Relaxed structures: amorphous SiO2/HfO2 with an oxide layer of 50% Li and 50% Mo

Each slab has the added oxide between SiO2 below and HfO2 above. Learned potentials melted, quenched and relaxed it. DFT then relaxed only its middle, for up to 12 steps.

A slab (Hf24Li4Mo4O110Si24), relaxed in r2SCAN:
166
Lattice="10.5 0 0 0 10.5 0 0 0 29" pbc="T T F"
O 4.412 6.795 5.184
O 7.144 5.593 5.285
O 6.762 8.245 5.324
O 9.366 8.758 5.332
O 7.743 0.365 5.518
O 1.712 7.989 5.514
O 1.966 5.513 5.72
Si 6.051 6.814 5.699
O 9.973 4.476 5.767
Si 2.872 6.86 5.905
Si 7.913 9.271 5.913
O 7.751 3.126 6.063
Si 8.308 4.665 6.089
O 5.55 1.588 6.194
Si 0.274 8.526 6.152
Si 7.18 1.645 6.393
Si 0.908 4.649 6.626
O 0.64 10.018 6.643
O 3.124 0.401 6.745
O 1.903 3.441 7.149
Si 4.538 0.977 7.312
O 5.881 6.712 7.311
O 10.245 7.582 7.352
O 8.402 5.485 7.486
O 3.268 7.054 7.482
Si 1.796 0.036 7.614
O 7.734 9.245 7.561
O 4.245 4.676 7.687
O 7.498 1.3 7.971
O 0.429 5.288 8.059
Si 4.544 6.226 8.069
Si 9.655 6.299 8.137
Si 3.195 3.532 8.161
O 5.365 10.351 8.162
O 4.045 2.17 8.27
O 1.057 1.199 8.509
Si 6.973 10.341 8.52
O 2.264 9.379 8.66
O 9.025 6.788 9.514
O 2.652 3.863 9.642
O 4.631 6.38 9.67
O 9.634 1.468 10.03
Si 0.66 0.924 10.054
O 7.343 10.467 10.128
Li 2.03 8.594 10.153
O 0.483 9.898 10.821
Si 8.358 1.061 10.893
O 1.587 1.861 11.04
Si 2.473 3.225 11.097
Si 9.083 6.551 11.086
Si 4.252 6.869 11.18
O 7.704 2.486 11.3
O 2.553 6.978 11.258
O 0.08 6.101 11.377
O 8.066 5.318 11.49
O 4.994 8.161 11.614
O 8.91 8.085 11.678
O 3.931 2.958 11.797
Li 6.464 9.115 11.834
O 1.875 4.433 12.004
Si 9.905 9.379 11.986
Si 1.514 5.995 12.07
O 8.921 0.172 12.153
Si 7.702 3.861 12.166
O 4.442 5.589 12.196
Si 4.652 4.095 12.704
O 6.236 3.883 12.821
O 0.244 8.97 13.312
O 8.702 3.698 13.448
O 1.294 6.517 13.603
O 6.994 9.905 13.669
O 2.479 0.578 14.027
O 0.927 3.112 13.974
O 4.052 3.888 14.238
Si 1.153 7.994 14.277
O 2.702 8.518 14.302
O 8.726 6.449 14.43
Mo 1.302 1.751 14.885
Mo 8.637 4.824 14.947
Si 3.105 9.906 14.998
O 4.694 10.13 15.1
Mo 6.513 10.035 15.291
O 10.349 0.942 15.385
O 4.598 6.309 15.586
Mo 3.769 4.869 15.786
O 0.61 8.097 15.809
O 7.208 1.012 15.989
O 7.186 4.68 16.002
O 9.977 4.665 16.003
O 2.1 5.297 16.104
O 7.14 8.566 16.068
O 2.307 2.156 16.325
Li 9.899 9.836 16.293
Li 10.04 6.628 16.399
O 2.535 9.963 16.509
O 3.999 4.204 17.477
O 8.646 2.997 17.844
O 8.52 6.675 17.791
Hf 1.712 8.387 17.848
O 8.43 10.019 17.914
O 0.468 10.093 17.886
O 5.886 10.111 17.91
O 6.163 3.058 18.022
O 0.648 6.544 17.96
O 6.036 6.522 18.026
Hf 1.917 1.083 18.106
Hf 7.356 4.806 18.098
Hf 7.377 1.372 18.157
O 1.107 3.114 18.23
Hf 7.193 8.302 18.19
Hf 1.985 4.987 18.315
O 3.131 6.962 18.331
O 3.618 1.59 19.015
O 2.879 9.686 18.955
Hf 9.938 3.066 19.422
Hf 4.753 3.198 19.424
Hf 4.694 6.472 19.478
Hf 9.781 6.611 19.471
Hf 9.746 10.043 19.504
Hf 4.69 10.258 19.467
O 8.732 4.817 19.6
O 8.723 1.335 19.712
O 3.428 4.777 19.777
O 0.663 8.33 19.807
O 8.537 8.305 19.771
O 0.767 1.236 19.884
O 5.998 1.371 19.934
O 6.032 4.846 19.904
O 0.709 4.939 19.945
O 5.68 8.357 19.851
O 4.812 3.101 21.596
O 10.066 3.099 21.572
O 4.811 6.6 21.595
O 10.064 6.598 21.572
O 4.811 10.099 21.596
O 10.064 10.099 21.572
O 2.094 3.093 21.782
O 7.338 3.102 21.78
O 2.092 6.595 21.779
O 7.338 6.599 21.781
O 2.093 10.095 21.782
O 7.336 10.1 21.782
Hf 0.979 1.344 22.06
Hf 6.223 1.351 22.077
Hf 0.979 4.844 22.058
Hf 6.223 4.85 22.078
Hf 0.978 8.345 22.058
Hf 6.223 8.349 22.078
Hf 3.559 3.093 23.179
Hf 8.816 3.099 23.16
Hf 3.558 6.594 23.177
Hf 8.816 6.598 23.16
Hf 3.559 10.094 23.179
Hf 8.815 10.098 23.16
O 10.106 1.349 23.528
O 10.109 4.846 23.528
O 10.108 8.349 23.527
O 2.41 1.344 23.6
O 4.854 1.348 23.552
O 7.668 1.352 23.595
O 2.411 4.844 23.595
O 4.854 4.848 23.554
O 7.669 4.851 23.596
O 2.411 8.343 23.596
O 4.854 8.345 23.553
O 7.669 8.349 23.594

A slab (Hf24Li4Mo4O110Si24), relaxed in r2SCAN:
166
Lattice="10.5 0 0 0 10.5 0 0 0 29" pbc="T T F"
O 4.008 6.889 5.224
O 0.987 2.714 5.362
O 1.86 5.415 5.351
O 1.375 8.033 5.408
O 0.278 0.039 5.555
O 5.607 4.732 5.595
O 6.736 7.254 5.609
Si 2.464 6.873 5.821
O 9.162 8.438 5.762
O 5.872 1.86 5.945
Si 5.41 6.345 5.919
Si 0.933 4.253 5.984
O 9.908 4.815 6.089
Si 0.179 8.973 6.061
Si 1.073 1.298 6.214
O 6.916 9.828 6.208
O 2.594 0.757 6.435
Si 6.163 3.413 6.412
O 7.766 3.491 6.431
Si 7.649 8.38 6.4
Si 6.219 0.589 6.942
Si 8.824 4.387 7.23
O 2.664 7.051 7.441
O 1.383 4.031 7.513
O 5.21 6.527 7.517
O 4.829 0.07 7.638
O 0.527 1.597 7.744
O 0.377 8.959 7.66
Si 3.307 0.58 7.89
O 5.564 3.476 7.913
O 8.032 5.595 7.91
O 7.77 8.082 8.01
O 7.292 1.156 8.055
Si 3.836 6.4 8.368
O 3.392 2.081 8.513
Si 0.557 3.048 8.492
O 9.531 3.603 8.47
O 3.46 4.846 8.491
Li 9.748 0.258 8.555
Si 4.21 3.451 8.776
O 2.446 10.055 8.852
Si 7.94 6.789 8.961
Si 1.176 9.106 9.104
Si 7.305 1.008 9.747
O 9.37 6.75 9.662
O 4.11 7.193 9.718
O 1.346 7.638 9.755
O 8.556 10.449 9.869
O 1.073 3.202 10.028
O 6.734 6.686 10.024
O 0.254 9.964 10.077
O 4.671 3.452 10.312
O 6.065 0.089 10.38
O 7.51 2.335 10.528
Si 0.111 7.027 10.652
Si 5.332 7.014 10.775
Si 9.367 9.66 11.139
O 0.632 5.611 11.222
Si 1.199 4.103 11.415
O 10.057 8.178 11.631
Si 4.36 4.248 11.666
O 4.896 5.769 11.693
O 5.421 8.34 11.653
Si 6.336 9.678 11.703
O 2.761 4.18 11.875
O 7.876 9.266 11.871
Li 7.138 2.793 12.191
O 9.833 0.303 12.287
O 0.417 3.431 12.669
O 5.31 3.549 12.791
O 5.825 10.473 13.037
Mo 0.095 0.341 13.928
O 1.445 1.492 13.893
O 7.396 3.02 14.203
O 0.662 9.318 14.339
O 1.636 4.938 14.493
Mo 0.877 3.462 14.564
Mo 5.748 3.92 14.63
Si 5.365 10.379 14.562
O 4.2 0.889 14.963
O 6.185 5.515 14.985
O 4.893 8.858 15.016
O 4.036 3.745 15.079
O 9.448 1.019 15.165
O 9.782 3.776 15.288
O 6.64 0.265 15.534
O 3.284 6.607 15.709
Hf 8.286 2.523 15.926
O 1.718 2.675 16.056
O 6.103 2.898 16.301
Mo 3.772 8.093 16.292
Hf 3.727 2.181 16.418
O 2.352 9.096 16.489
Si 6.575 0.108 17.16
O 6.487 9.084 17.534
O 7.827 1.075 17.632
O 8.252 3.817 17.591
Li 7.201 5.566 17.635
O 9.932 8.942 17.724
O 2.696 0.995 17.816
O 5.307 1.007 17.838
O 3.416 3.586 17.838
O 4.315 7.819 18.018
O 0.085 1.079 18.167
O 0.394 4.316 18.158
Hf 1.185 9.769 18.174
Hf 1.428 2.649 18.463
Hf 6.563 2.81 18.495
O 5.831 4.606 18.539
Li 1.18 5.937 18.702
O 7.945 6.869 18.882
O 1.359 7.817 18.897
Hf 6.461 8.171 19.338
Hf 9.625 7.964 19.418
Hf 9.405 4.266 19.471
Hf 3.915 0.837 19.622
Hf 9.104 0.755 19.59
Hf 4.093 4.396 19.578
O 2.719 5.799 19.685
O 2.694 9.752 19.68
O 8.041 2.566 19.821
Hf 3.236 7.713 19.816
O 8.025 9.476 19.753
O 2.745 2.55 19.98
O 5.282 2.543 20.064
O 0.034 2.685 20.087
O 10.25 6.063 20.061
O 5.217 6.583 20.106
O 5.245 9.668 20.107
O 0.056 9.809 20.105
O 4.046 0.921 21.736
O 9.296 0.925 21.725
O 4.046 4.421 21.736
O 9.3 4.427 21.722
O 4.042 7.928 21.737
O 9.296 7.935 21.722
O 1.328 0.926 21.928
O 6.574 0.923 21.93
O 1.328 4.423 21.924
O 6.574 4.426 21.922
O 1.325 7.927 21.929
O 6.572 7.926 21.924
Hf 0.213 2.674 22.207
Hf 5.46 2.674 22.216
Hf 0.215 6.175 22.206
Hf 5.459 6.175 22.217
Hf 0.211 9.677 22.21
Hf 5.457 9.674 22.22
Hf 2.797 0.922 23.322
Hf 8.051 0.923 23.313
Hf 2.796 4.42 23.32
Hf 8.05 4.426 23.307
Hf 2.795 7.924 23.323
Hf 8.049 7.926 23.308
O 1.649 2.675 23.744
O 4.094 2.67 23.692
O 6.904 2.678 23.738
O 9.344 2.676 23.678
O 1.652 6.172 23.738
O 4.094 6.173 23.693
O 6.905 6.176 23.736
O 9.347 6.178 23.675
O 1.65 9.675 23.743
O 4.093 9.673 23.698
O 6.903 9.672 23.741
O 9.345 9.677 23.685

A slab (Hf24Li4Mo4O110Si24), relaxed in r2SCAN:
166
Lattice="10.5 0 0 0 10.5 0 0 0 29" pbc="T T F"
O 7.545 0.778 5.132
O 10.329 0.141 5.248
O 1.851 8.677 5.36
O 4.796 1.503 5.476
O 2.276 0.732 5.626
O 6.737 3.185 5.644
O 2.401 5.958 5.578
Si 8.825 0.057 5.86
Si 6.364 1.635 5.889
O 4.416 7.71 5.861
O 8.548 8.969 5.855
Si 2.773 7.508 6.013
Si 1.202 10.078 5.953
O 2.776 3.269 6.136
O 6.147 5.694 6.056
Si 3.366 1.736 6.243
Si 2.027 4.667 6.546
O 0.393 4.509 6.592
Si 6.69 4.343 6.756
O 9.346 6.672 6.796
Si 5.548 6.995 6.817
Si 8.456 7.984 7.121
O 8.212 4.478 7.299
O 6.854 7.806 7.329
O 8.913 0.657 7.392
Si 9.656 5.201 7.407
O 6.475 1.238 7.471
O 0.888 9.844 7.544
O 2.497 7.604 7.613
O 3.584 1.217 7.758
O 5.593 3.934 7.899
O 2.55 5.073 8.034
O 4.798 6.534 8.178
O 9.142 8.653 8.426
Si 7.773 1.135 8.455
Si 3.217 6.475 8.524
Si 0.05 9.358 8.846
O 10.115 5.268 8.955
O 8.301 2.52 9.122
Si 3.904 1.146 9.349
Si 5.391 3.712 9.49
O 7.37 0.217 9.725
O 5.167 2.119 9.692
O 0.915 8.33 9.764
O 4.312 10.146 9.848
O 10.185 0.071 9.869
O 2.863 6.566 10.066
O 4.074 4.318 10.173
O 6.725 4.328 10.191
O 2.667 1.62 10.325
Si 7.947 3.305 10.509
Si 10.439 5.032 10.522
O 1.461 4.484 10.924
Si 2.955 5.179 10.912
O 9.297 4.01 11.069
Si 7.261 0.639 11.307
O 10.337 6.444 11.269
Si 0.669 7.828 11.304
Si 4.545 9.774 11.434
O 7.267 2.254 11.525
Si 10.088 10.44 11.503
O 4.491 8.19 11.738
Si 2.342 1.238 11.895
O 5.972 10.393 11.91
O 10.234 8.923 11.995
O 8.631 0.284 12.069
O 0.77 0.879 12.056
O 1.961 7.78 12.237
O 3.331 10.491 12.253
O 3.477 5.683 12.358
Si 3.446 7.322 12.661
O 2.572 2.397 13.001
Li 1.709 4.058 13.351
O 0.989 5.67 13.993
O 3.764 7.584 14.188
O 4.609 1.985 14.54
Mo 2.69 2.015 15.041
O 1.58 0.728 15.061
O 8.689 8.093 15.31
O 1.893 3.505 15.358
O 0.81 7.839 15.504
Mo 1.083 6.168 15.632
O 6.721 3.357 15.72
O 6.009 8.57 15.85
Mo 5.659 2.038 16.088
Hf 4.094 7.927 16.102
Li 1.242 9.531 16.135
Li 8.166 4.607 16.2
O 6.636 0.573 16.28
O 10.115 5.401 16.421
O 2.857 6.131 16.358
O 6.88 6.155 16.44
Mo 7.542 7.904 16.511
O 3.118 9.464 16.576
O 3.543 1.706 16.689
O 7.804 9.247 17.908
O 5.641 2.236 17.979
O 4.691 7.184 17.972
O 8.451 6.937 18.117
O 8.186 4.386 18.23
O 1.161 6.814 18.206
O 1.145 9.508 18.168
Hf 2.756 0.245 18.306
O 1.394 4.371 18.304
O 4.76 4.618 18.292
Hf 2.992 5.732 18.517
Hf 6.493 5.667 18.47
O 4.82 10.032 18.498
Hf 6.684 0.456 18.59
O 1.081 1.508 18.555
Hf 10.071 5.519 18.565
Li 10.156 0.306 18.675
O 8.516 1.396 18.687
O 3.295 1.853 19.615
Hf 1.505 2.983 19.718
Hf 4.843 3.083 19.743
Hf 1.168 8.251 19.704
Hf 4.747 8.412 19.716
Hf 8.143 2.998 19.756
O 6.477 7.125 19.831
Hf 8.337 8.238 19.768
O 3.049 7.145 19.925
O 10.035 3.986 20.101
O 9.969 6.905 20.075
O 2.905 9.626 20.14
O 6.451 1.814 20.174
O 3.092 4.367 20.222
O 6.549 4.393 20.188
O 9.93 9.515 20.188
O 6.668 9.614 20.216
O 1.275 3.169 21.872
O 4.777 3.169 21.869
O 8.279 3.171 21.867
O 1.268 8.42 21.864
O 4.777 8.419 21.864
O 8.288 8.421 21.864
O 1.276 0.447 22.059
O 4.777 0.444 22.06
O 8.279 0.447 22.056
O 1.274 5.695 22.061
O 4.775 5.694 22.061
O 8.276 5.697 22.056
Hf 3.024 9.833 22.348
Hf 6.529 9.832 22.346
Hf 10.027 9.828 22.35
Hf 3.023 4.58 22.354
Hf 6.526 4.58 22.351
Hf 10.024 4.578 22.352
Hf 8.279 1.914 23.45
Hf 1.273 7.167 23.449
Hf 4.776 7.166 23.448
Hf 8.278 7.166 23.447
Hf 1.276 1.913 23.454
Hf 4.777 1.916 23.451
O 3.026 3.209 23.827
O 6.528 3.208 23.822
O 10.022 3.206 23.826
O 3.022 8.459 23.816
O 6.529 8.459 23.816
O 10.027 8.458 23.827
O 3.026 0.767 23.875
O 6.528 0.767 23.874
O 10.026 0.763 23.877
O 3.024 6.02 23.876
O 6.526 6.019 23.875
O 10.023 6.015 23.877

A slab (Hf24Li4Mo4O110Si24), relaxed in r2SCAN:
166
Lattice="10.5 0 0 0 10.5 0 0 0 29" pbc="T T F"
O 6.318 6.711 5.238
O 3.939 5.173 5.261
O 8.316 8.392 5.416
O 1.421 1.264 5.492
O 9.181 1.003 5.558
O 1.202 4.577 5.556
O 3.978 0.631 5.692
O 5.67 9.144 5.724
O 0.269 9.429 5.692
O 8.992 4.563 5.754
O 10.44 6.802 5.764
O 6.534 1.057 5.917
Si 5.37 5.598 5.929
Si 6.825 8.054 5.999
Si 0.126 0.5 6.075
O 6.305 4.277 6.086
Si 2.709 4.539 6.148
Si 9.786 8.22 6.123
Si 10.389 5.257 6.237
Si 5.329 0.082 6.367
Si 2.78 1.459 6.361
O 3.137 3.019 6.446
Si 7.97 1.132 6.639
Si 7.769 4.099 6.744
O 8.038 2.604 7.274
O 4.993 6.322 7.33
O 2.613 5.385 7.533
O 7.034 8.044 7.628
O 0.086 0.824 7.688
O 9.595 8.329 7.738
O 8.042 10.459 7.751
O 2.591 0.856 7.862
O 10.423 5.112 7.871
O 5.168 0.045 7.99
O 7.86 4.992 8.094
Si 8.206 8.943 8.317
Si 3.793 6.082 8.373
Si 1.27 0.757 8.789
Si 9.235 4.966 8.963
O 3.022 7.24 9.206
O 4.619 5.202 9.452
O 0.872 9.956 9.646
Si 5.256 10.337 9.599
O 1.418 2.077 9.815
O 9.315 3.569 9.798
O 8.194 8.627 9.898
O 9.363 6.193 9.97
O 4.853 8.789 10.025
O 6.557 0.35 10.278
O 3.948 0.567 10.309
Si 3.535 8.034 10.512
O 5.006 2.888 10.755
Si 4.538 4.423 10.837
Si 8.874 7.473 10.805
O 2.88 4.292 11.047
Si 1.876 2.97 11.127
Si 0.819 9.338 11.138
O 2.325 8.773 11.318
Si 9.405 3.272 11.382
O 10.222 8.169 11.402
Si 4.295 1.619 11.467
Li 7.096 0.906 11.846
O 0.477 3.487 11.804
O 5.718 5.066 11.817
O 3.978 7.059 11.776
O 9.004 1.742 11.877
O 7.803 6.852 11.875
O 2.81 2.008 12.082
O 8.323 4.25 12.083
O 0.502 0.011 12.2
Si 7.214 5.404 12.376
O 5.211 1.227 12.752
Si 9.809 0.775 12.971
Mo 4.115 7.758 13.5
O 3.946 9.498 13.746
O 8.785 10.303 13.733
O 5.769 7.488 13.925
O 0.002 1.853 13.989
O 7.114 5.4 14.009
Hf 4.428 0.867 14.575
O 3.115 6.949 14.636
O 2.298 3.548 14.875
O 9.118 7.144 14.988
O 2.649 0.939 15.243
Mo 0.773 2.942 15.252
O 0.537 9.544 15.324
O 10.293 4.395 15.436
Hf 9.137 9.127 15.428
Mo 6.942 6.529 15.479
O 5.083 2.609 15.591
O 7.079 8.344 15.986
O 5.454 0.272 16.195
O 5.461 6.148 16.195
Li 2.685 7.039 16.549
Hf 10.043 6.168 16.573
Hf 1.617 10.429 16.612
O 7.941 5.564 16.674
O 0.673 1.961 16.775
O 8.562 10.38 16.912
Mo 5.222 2.09 17.304
O 9.867 8.067 17.341
O 2.756 8.929 17.251
O 8.517 2.72 17.533
O 1.337 6.033 17.513
Hf 6.763 9.774 17.505
O 3.523 1.815 17.795
O 5.838 3.57 18.048
O 9.665 5.214 18.349
O 0.748 0.071 18.516
O 6.238 1.023 18.475
Hf 7.845 4.342 18.493
O 5.188 8.728 18.469
Hf 9.787 1.82 18.75
O 7.69 8.702 18.99
O 6.612 5.887 19.208
Hf 3.141 8.722 19.183
Hf 9.885 8.909 19.188
O 0.895 2.953 19.274
Hf 0.614 5.915 19.494
O 1.327 7.824 19.47
Hf 2.55 1.977 19.631
Li 4.842 5.05 19.675
Hf 6.181 7.669 19.81
O 9.103 0.209 19.923
O 3.371 0.051 19.984
O 8.691 3.274 19.978
O 3.688 3.463 20.027
O 9.504 7.045 20.036
O 4.069 7.068 19.993
Li 6.78 1.651 20.26
O 0.03 1.756 21.622
O 5.28 1.757 21.624
O 0.031 5.265 21.619
O 5.281 5.262 21.623
O 0.032 8.763 21.621
O 5.281 8.763 21.623
O 2.753 1.766 21.817
O 8.002 1.767 21.817
O 2.753 5.265 21.818
O 8.002 5.266 21.816
O 2.753 8.765 21.816
O 8.005 8.764 21.817
Hf 3.869 0.015 22.106
Hf 9.119 0.016 22.104
Hf 3.868 3.516 22.11
Hf 9.116 3.517 22.106
Hf 3.868 7.017 22.107
Hf 9.119 7.016 22.104
Hf 1.283 1.763 23.206
Hf 6.533 1.763 23.208
Hf 1.282 5.264 23.206
Hf 6.533 5.265 23.208
Hf 1.282 8.764 23.206
Hf 6.534 8.764 23.207
O 2.43 0.015 23.63
O 5.24 0.016 23.579
O 7.681 0.014 23.63
O 10.489 0.015 23.578
O 2.43 3.514 23.634
O 5.24 3.514 23.581
O 7.681 3.516 23.633
O 10.49 3.517 23.575
O 2.43 7.014 23.631
O 5.24 7.019 23.579
O 7.682 7.013 23.632
O 10.489 7.017 23.578

A slab (Hf24Li4Mo4O110Si24), relaxed in r2SCAN:
166
Lattice="10.5 0 0 0 10.5 0 0 0 29" pbc="T T F"
O 1.486 5.811 5.094
O 1.448 0.438 5.388
O 2.027 2.975 5.35
O 0.643 8.482 5.45
O 9.312 0.175 5.769
O 3.98 1.221 5.765
O 10.128 4.132 5.847
Si 1.259 4.335 5.807
O 6.756 0.891 5.931
Si 1.515 7.2 6.003
O 5.111 9.277 6.012
Si 0.287 9.986 6.01
Si 2.407 1.551 6.084
O 3.102 7.544 6.217
Si 5.26 0.381 6.336
Si 8.188 0.898 6.743
Si 4.492 8.036 6.895
O 7.865 5.227 7.024
O 8.543 2.497 7.07
Si 9.067 4.085 7.102
O 5.612 6.841 7.09
O 1.867 4.511 7.31
O 0.76 6.857 7.409
O 0.387 9.993 7.633
O 2.063 1.444 7.714
O 5.217 0.581 7.937
Si 6.961 6.324 7.889
O 8.077 10.421 8.088
Si 0.943 5.465 8.23
O 7.754 7.709 8.322
O 10.018 4.666 8.353
O 4.125 8.691 8.352
Si 0.948 0.635 8.634
Si 7.744 9.141 9.026
Si 4.861 9.972 9.045
O 10.377 1.736 9.189
O 6.694 5.471 9.256
O 6.281 9.463 9.638
O 1.491 5.706 9.707
O 1.567 10.35 9.874
O 8.477 3.51 9.968
O 4.245 0.231 10.336
Si 7.17 4.377 10.341
O 8.724 9.038 10.29
Li 6.423 1.395 10.417
Si 9.438 2.272 10.408
O 5.98 3.221 10.635
O 8.363 1.062 10.721
O 1.087 7.95 10.896
Si 1.033 6.332 11.182
Si 1.256 9.483 11.221
Si 8.851 10.152 11.451
O 10.208 2.474 11.775
O 10.187 5.796 11.763
O 7.026 4.933 11.88
O 10.399 10.135 11.864
Si 4.007 10.421 11.944
O 2.562 9.76 12.146
Si 5.796 3.871 12.194
O 2.309 6.037 12.182
O 4.359 4.5 12.351
O 5.226 9.447 12.386
O 1.916 3.434 12.483
O 7.824 10.064 12.659
O 4.133 1.284 12.798
Si 2.837 4.698 12.883
Si 0.627 2.682 13.105
O 6.171 2.787 13.307
Si 6.454 9.679 13.432
Li 9.73 5.408 13.455
O 1.13 1.297 13.788
Si 5.107 1.764 14.051
O 10.216 3.539 14.148
O 6.83 8.317 14.181
O 0.791 8.771 14.201
O 6.007 0.432 14.387
O 2.846 4.694 14.491
Mo 0.998 10.286 14.968
O 4.328 2.514 15.215
O 5.498 5.008 15.453
O 10.031 5.622 15.746
O 10.003 0.061 15.763
Mo 4.021 4.42 15.964
O 4.895 7.974 16.001
Mo 6.577 8.022 16.038
Mo 9.947 3.9 16.108
Li 8.394 0.852 16.222
O 2.252 10.041 16.201
O 8.462 2.862 16.332
O 7.464 6.51 16.378
O 7.406 9.609 16.466
O 0.947 3.16 16.582
Li 10.193 7.498 16.643
O 3.226 5.85 16.705
O 4.126 3.694 17.735
O 9.374 4.491 18.044
O 1.106 7.973 17.972
O 3.686 0.933 18.245
O 8.952 0.912 18.221
O 1.185 0.985 18.194
O 6.502 1.035 18.207
O 6.691 4.447 18.236
O 6.444 7.966 18.172
O 8.967 7.968 18.193
O 3.659 8.097 18.312
Hf 2.405 9.786 18.398
Hf 2.372 2.602 18.527
Hf 7.705 2.68 18.512
O 1.672 4.545 18.526
Hf 7.672 6.23 18.517
Hf 2.383 6.46 18.485
Hf 7.643 9.769 18.55
Hf 5.057 0.972 19.707
Hf 10.325 0.953 19.709
Hf 5.146 4.398 19.675
Hf 5.036 7.993 19.743
Hf 10.304 8.018 19.706
Hf 0.006 4.521 19.772
O 6.19 6.217 19.928
O 0.972 9.691 19.893
O 0.948 2.682 20.011
O 6.221 2.724 20.008
O 3.702 6.115 20.034
O 0.95 6.366 20.006
O 6.187 9.718 19.963
O 3.671 2.774 20.142
O 8.931 2.766 20.118
O 8.929 6.154 20.13
O 8.93 9.71 20.18
O 3.665 9.756 20.183
O 4.816 0.968 21.835
O 10.063 0.977 21.823
O 4.82 4.47 21.832
O 10.064 4.474 21.826
O 4.82 7.962 21.838
O 10.067 7.971 21.827
O 2.289 0.963 22.019
O 7.535 0.978 22.026
O 2.289 4.462 22.02
O 7.537 4.479 22.031
O 2.293 7.961 22.026
O 7.538 7.974 22.03
Hf 3.405 2.714 22.312
Hf 8.651 2.727 22.311
Hf 3.407 6.211 22.316
Hf 8.653 6.226 22.315
Hf 3.406 9.714 22.317
Hf 8.65 9.726 22.31
Hf 0.816 0.965 23.407
Hf 6.067 0.972 23.42
Hf 0.817 4.463 23.41
Hf 6.066 4.473 23.422
Hf 0.818 7.963 23.411
Hf 6.069 7.97 23.424
O 1.965 2.711 23.833
O 4.773 2.722 23.789
O 7.216 2.724 23.842
O 10.023 2.723 23.783
O 1.962 6.21 23.834
O 4.77 6.214 23.797
O 7.215 6.226 23.848
O 10.021 6.221 23.788
O 1.961 9.713 23.834
O 4.769 9.72 23.796
O 7.212 9.724 23.839
O 10.02 9.726 23.781
